Relaxed structures from a DFT study of cyclo[C(CH2CH3)CHCH(O)CHCH] adsorbed on Ru(10-11)

They can include metastable forms and reference structures, such as a clean host or a free molecule. Learned potentials proposed many of the starting structures, and made any amorphous part.

A slab (C7H9ORu56), relaxed in rev-vdW-DF2 with the first 28 atoms held:
73
Lattice="9.7555 0 0 -4.8777 9.4871 0 0 0 25" pbc="T T F"
Ru 3.493 0 6
Ru 8.371 1.355 6
Ru 3.493 2.711 6
Ru -1.385 4.066 6
Ru 3.493 5.421 6
Ru -1.385 6.777 6
Ru 3.493 8.132 6
Ru 0.866 0 6.343
Ru 5.743 1.355 6.343
Ru 0.866 2.711 6.343
Ru 5.744 4.066 6.343
Ru 0.866 5.421 6.343
Ru 5.744 6.777 6.343
Ru 0.866 8.132 6.343
Ru 7.241 0 8.058
Ru 2.363 1.355 8.058
Ru 7.241 2.711 8.058
Ru 2.363 4.066 8.058
Ru -2.515 5.421 8.058
Ru 2.363 6.777 8.058
Ru -2.515 8.132 8.058
Ru 4.614 0 8.401
Ru -0.264 1.355 8.401
Ru 4.614 2.711 8.401
Ru -0.264 4.066 8.401
Ru 4.614 5.421 8.401
Ru -0.264 6.777 8.401
Ru 4.614 8.132 8.401
Ru 6.091 4.071 10.146
Ru 1.212 5.429 10.149
Ru 6.11 6.779 10.14
Ru 1.233 0.007 10.16
Ru 6.11 1.357 10.156
Ru 1.238 2.723 10.151
Ru 1.231 8.145 10.157
Ru 8.386 0.004 10.488
Ru 3.47 1.375 10.464
Ru 8.359 2.707 10.493
Ru 3.466 4.071 10.498
Ru -1.407 5.432 10.494
Ru 3.475 6.796 10.495
Ru -1.409 8.125 10.464
Ru 4.957 0.005 12.119
Ru 0.11 1.396 12.141
Ru 5.038 2.711 12.125
Ru 0.132 4.091 12.143
Ru 5.017 5.411 12.138
Ru 0.152 6.792 12.135
Ru 4.987 8.106 12.154
Ru 2.396 2.754 12.438
Ru 7.225 4.066 12.418
Ru 2.343 5.438 12.418
Ru -2.495 6.745 12.42
Ru 7.222 1.41 12.5
Ru 2.343 8.097 12.502
Ru -2.508 9.472 12.533
O 7.707 0.015 13.961
C 0.13 1.233 14.262
C 5.036 8.328 14.279
C 1.529 0.783 14.51
C -3.337 8.835 14.511
C 9.002 0.028 14.61
H 2.688 2.628 14.618
H -0.152 2.177 14.745
H 4.378 0.692 14.783
H 4.783 7.382 14.774
H -2.579 8.245 15.035
C 2.494 1.696 15.228
H 8.756 0.033 15.696
C 3.825 1.09 15.651
H 4.46 1.849 16.129
H 1.964 2.101 16.114
H 3.675 0.267 16.367

A slab (C7H9ORu56), relaxed in rev-vdW-DF2 with the first 28 atoms held:
73
Lattice="9.7555 0 0 -4.8777 9.4871 0 0 0 25" pbc="T T F"
Ru 3.493 0 6
Ru 8.371 1.355 6
Ru 3.493 2.711 6
Ru -1.385 4.066 6
Ru 3.493 5.421 6
Ru -1.385 6.777 6
Ru 3.493 8.132 6
Ru 0.866 0 6.343
Ru 5.743 1.355 6.343
Ru 0.866 2.711 6.343
Ru 5.744 4.066 6.343
Ru 0.866 5.421 6.343
Ru 5.744 6.777 6.343
Ru 0.866 8.132 6.343
Ru 7.241 0 8.058
Ru 2.363 1.355 8.058
Ru 7.241 2.711 8.058
Ru 2.363 4.066 8.058
Ru -2.515 5.421 8.058
Ru 2.363 6.777 8.058
Ru -2.515 8.132 8.058
Ru 4.614 0 8.401
Ru -0.264 1.355 8.401
Ru 4.614 2.711 8.401
Ru -0.264 4.066 8.401
Ru 4.614 5.421 8.401
Ru -0.264 6.777 8.401
Ru 4.614 8.132 8.401
Ru 6.098 4.078 10.149
Ru 1.229 5.432 10.149
Ru 6.106 6.791 10.124
Ru -3.657 9.483 10.127
Ru 6.092 1.357 10.15
Ru 1.218 2.716 10.154
Ru 1.217 8.146 10.163
Ru 8.338 0.014 10.483
Ru 3.468 1.342 10.493
Ru 8.34 2.719 10.495
Ru 3.479 4.071 10.47
Ru -1.401 5.424 10.498
Ru 3.478 6.789 10.468
Ru -1.4 8.117 10.513
Ru 0.168 1.353 12.144
Ru 5.005 2.724 12.128
Ru 0.154 4.059 12.149
Ru 5.01 5.439 12.123
Ru 5.031 8.143 12.125
Ru 4.998 0.011 12.187
Ru 0.153 6.782 12.245
Ru 7.234 1.356 12.418
Ru 2.357 2.74 12.415
Ru 7.222 4.039 12.441
Ru 2.415 5.397 12.412
Ru 2.405 8.161 12.438
Ru 2.336 0.042 12.523
Ru -2.551 6.778 12.551
O -1.015 9.378 13.944
C -0.337 5.883 14.242
C 0.194 7.226 14.342
H 7.215 3.813 14.439
C -1.81 5.92 14.451
H 0.234 5.004 14.57
C -2.189 7.3 14.609
C -0.945 8.169 14.729
H 1.178 7.399 14.794
H 5.199 5.414 14.878
C 7.259 4.742 15.101
H -3.09 7.597 15.149
C 5.865 5 15.655
H -0.814 8.515 15.777
H -1.829 4.371 15.905
H 5.413 4.066 16.016
H 5.904 5.714 16.492

A slab (C7H9ORu56), relaxed in rev-vdW-DF2 with the first 28 atoms held:
73
Lattice="9.7555 0 0 -4.8777 9.4871 0 0 0 25" pbc="T T F"
Ru 3.493 0 6
Ru 8.371 1.355 6
Ru 3.493 2.711 6
Ru -1.385 4.066 6
Ru 3.493 5.421 6
Ru -1.385 6.777 6
Ru 3.493 8.132 6
Ru 0.866 0 6.343
Ru 5.743 1.355 6.343
Ru 0.866 2.711 6.343
Ru 5.744 4.066 6.343
Ru 0.866 5.421 6.343
Ru 5.744 6.777 6.343
Ru 0.866 8.132 6.343
Ru 7.241 0 8.058
Ru 2.363 1.355 8.058
Ru 7.241 2.711 8.058
Ru 2.363 4.066 8.058
Ru -2.515 5.421 8.058
Ru 2.363 6.777 8.058
Ru -2.515 8.132 8.058
Ru 4.614 0 8.401
Ru -0.264 1.355 8.401
Ru 4.614 2.711 8.401
Ru -0.264 4.066 8.401
Ru 4.614 5.421 8.401
Ru -0.264 6.777 8.401
Ru 4.614 8.132 8.401
Ru 6.09 1.361 10.147
Ru 1.212 2.72 10.149
Ru 6.11 4.069 10.14
Ru 1.238 0.013 10.151
Ru 1.231 5.434 10.155
Ru 6.111 6.784 10.163
Ru 1.232 8.133 10.156
Ru 3.466 1.362 10.496
Ru 8.347 2.72 10.494
Ru 3.476 4.086 10.496
Ru -1.409 5.413 10.463
Ru 3.507 6.78 10.489
Ru -1.407 8.153 10.463
Ru 3.48 9.483 10.493
Ru 0.13 1.382 12.143
Ru 5.017 2.701 12.139
Ru 0.15 4.081 12.134
Ru 0.073 6.781 12.119
Ru 4.984 8.173 12.142
Ru 0.159 9.486 12.126
Ru 4.987 5.397 12.157
Ru 2.393 0.048 12.436
Ru 7.223 1.355 12.418
Ru 2.342 2.728 12.417
Ru 7.26 4.035 12.42
Ru 2.341 5.386 12.501
Ru -2.504 6.766 12.538
Ru 2.34 8.184 12.502
O 2.818 6.786 13.962
C 5.03 5.62 14.284
C 4.984 8.012 14.264
C 6.409 6.137 14.508
C -3.37 7.573 14.493
C 4.111 6.804 14.614
H -2.272 9.448 14.64
H 4.693 8.96 14.735
H 4.782 4.674 14.781
H -2.582 5.566 15.046
H -1.375 8.011 15.169
C -2.376 8.468 15.188
H 3.864 6.809 15.7
C -2.793 8.804 16.628
H -3.76 9.325 16.655
H -2.042 9.451 17.104
H -2.882 7.883 17.223

A slab (C7H9ORu56), relaxed in rev-vdW-DF2 with the first 28 atoms held:
73
Lattice="9.7555 0 0 -4.8777 9.4871 0 0 0 25" pbc="T T F"
Ru 3.493 0 6
Ru 8.371 1.355 6
Ru 3.493 2.711 6
Ru -1.385 4.066 6
Ru 3.493 5.421 6
Ru -1.385 6.777 6
Ru 3.493 8.132 6
Ru 0.866 0 6.343
Ru 5.743 1.355 6.343
Ru 0.866 2.711 6.343
Ru 5.744 4.066 6.343
Ru 0.866 5.421 6.343
Ru 5.744 6.777 6.343
Ru 0.866 8.132 6.343
Ru 7.241 0 8.058
Ru 2.363 1.355 8.058
Ru 7.241 2.711 8.058
Ru 2.363 4.066 8.058
Ru -2.515 5.421 8.058
Ru 2.363 6.777 8.058
Ru -2.515 8.132 8.058
Ru 4.614 0 8.401
Ru -0.264 1.355 8.401
Ru 4.614 2.711 8.401
Ru -0.264 4.066 8.401
Ru 4.614 5.421 8.401
Ru -0.264 6.777 8.401
Ru 4.614 8.132 8.401
Ru 1.229 0.012 10.149
Ru 6.107 1.37 10.123
Ru 6.098 4.061 10.128
Ru 1.214 5.423 10.15
Ru 1.22 8.144 10.149
Ru 1.217 2.724 10.163
Ru 6.095 6.782 10.154
Ru 8.354 0.002 10.498
Ru 3.479 1.368 10.468
Ru 8.355 2.696 10.513
Ru 3.46 4.08 10.483
Ru -1.411 5.407 10.493
Ru 3.462 6.785 10.494
Ru -1.4 8.138 10.47
Ru 5.011 0.019 12.121
Ru 5.033 2.721 12.127
Ru 5.045 5.419 12.144
Ru 0.126 6.792 12.126
Ru 5.032 8.124 12.147
Ru 0.154 1.362 12.245
Ru 0.121 4.078 12.185
Ru 2.406 2.74 12.438
Ru 2.356 5.423 12.417
Ru -2.521 6.806 12.415
Ru 2.34 8.102 12.44
Ru -2.462 9.462 12.413
Ru 7.214 4.109 12.523
Ru 7.205 1.354 12.558
O -1.012 3.971 13.943
C 9.434 0.479 14.252
C 0.204 1.824 14.343
C 7.962 0.515 14.454
H 2.41 7.891 14.474
C 7.576 1.891 14.615
H -4.619 9.091 14.567
C -0.938 2.765 14.731
H 1.19 2.005 14.788
C 2.362 8.844 15.093
H 6.675 2.175 15.164
H 1.293 9.084 15.189
H -0.806 3.114 15.777
H 3.994 8.101 16.355
C 2.956 8.45 16.453
H 2.368 7.641 16.91
H 2.946 9.315 17.134

A slab (C7H9ORu56), relaxed in rev-vdW-DF2 with the first 28 atoms held:
73
Lattice="9.7555 0 0 -4.8777 9.4871 0 0 0 25" pbc="T T F"
Ru 3.493 0 6
Ru 8.371 1.355 6
Ru 3.493 2.711 6
Ru -1.385 4.066 6
Ru 3.493 5.421 6
Ru -1.385 6.777 6
Ru 3.493 8.132 6
Ru 0.866 0 6.343
Ru 5.743 1.355 6.343
Ru 0.866 2.711 6.343
Ru 5.744 4.066 6.343
Ru 0.866 5.421 6.343
Ru 5.744 6.777 6.343
Ru 0.866 8.132 6.343
Ru 7.241 0 8.058
Ru 2.363 1.355 8.058
Ru 7.241 2.711 8.058
Ru 2.363 4.066 8.058
Ru -2.515 5.421 8.058
Ru 2.363 6.777 8.058
Ru -2.515 8.132 8.058
Ru 4.614 0 8.401
Ru -0.264 1.355 8.401
Ru 4.614 2.711 8.401
Ru -0.264 4.066 8.401
Ru 4.614 5.421 8.401
Ru -0.264 6.777 8.401
Ru 4.614 8.132 8.401
Ru 6.091 1.361 10.147
Ru 1.212 2.72 10.149
Ru 6.11 4.069 10.14
Ru 1.239 0.013 10.152
Ru 1.231 5.434 10.156
Ru 6.11 6.784 10.162
Ru 1.232 8.133 10.156
Ru 3.466 1.362 10.496
Ru 8.348 2.721 10.493
Ru 3.476 4.087 10.496
Ru -1.409 5.415 10.464
Ru 3.508 6.78 10.489
Ru -1.407 8.153 10.463
Ru 3.481 9.483 10.493
Ru 5.038 -0.001 12.126
Ru 0.129 1.383 12.143
Ru 5.017 2.701 12.139
Ru 0.151 4.082 12.134
Ru 0.074 6.781 12.119
Ru 4.984 8.174 12.142
Ru 4.988 5.398 12.158
Ru 2.394 0.049 12.437
Ru 7.224 1.356 12.418
Ru 2.342 2.728 12.417
Ru 7.26 4.034 12.419
Ru 2.342 5.386 12.502
Ru -2.502 6.764 12.536
Ru 2.34 8.184 12.501
O 2.819 6.785 13.963
C 5.038 5.631 14.285
C 4.977 8.023 14.264
C 6.415 6.158 14.51
C -3.375 7.594 14.492
C 4.112 6.809 14.614
H -2.273 9.473 14.612
H 4.678 8.969 14.731
H 4.797 4.684 14.785
H -2.573 5.594 15.05
H -1.382 8.04 15.164
C -2.382 8.499 15.174
H 3.865 6.813 15.701
C -2.801 8.865 16.605
H -3.765 9.392 16.619
H 2.83 0.031 17.07
H -2.896 7.956 17.218
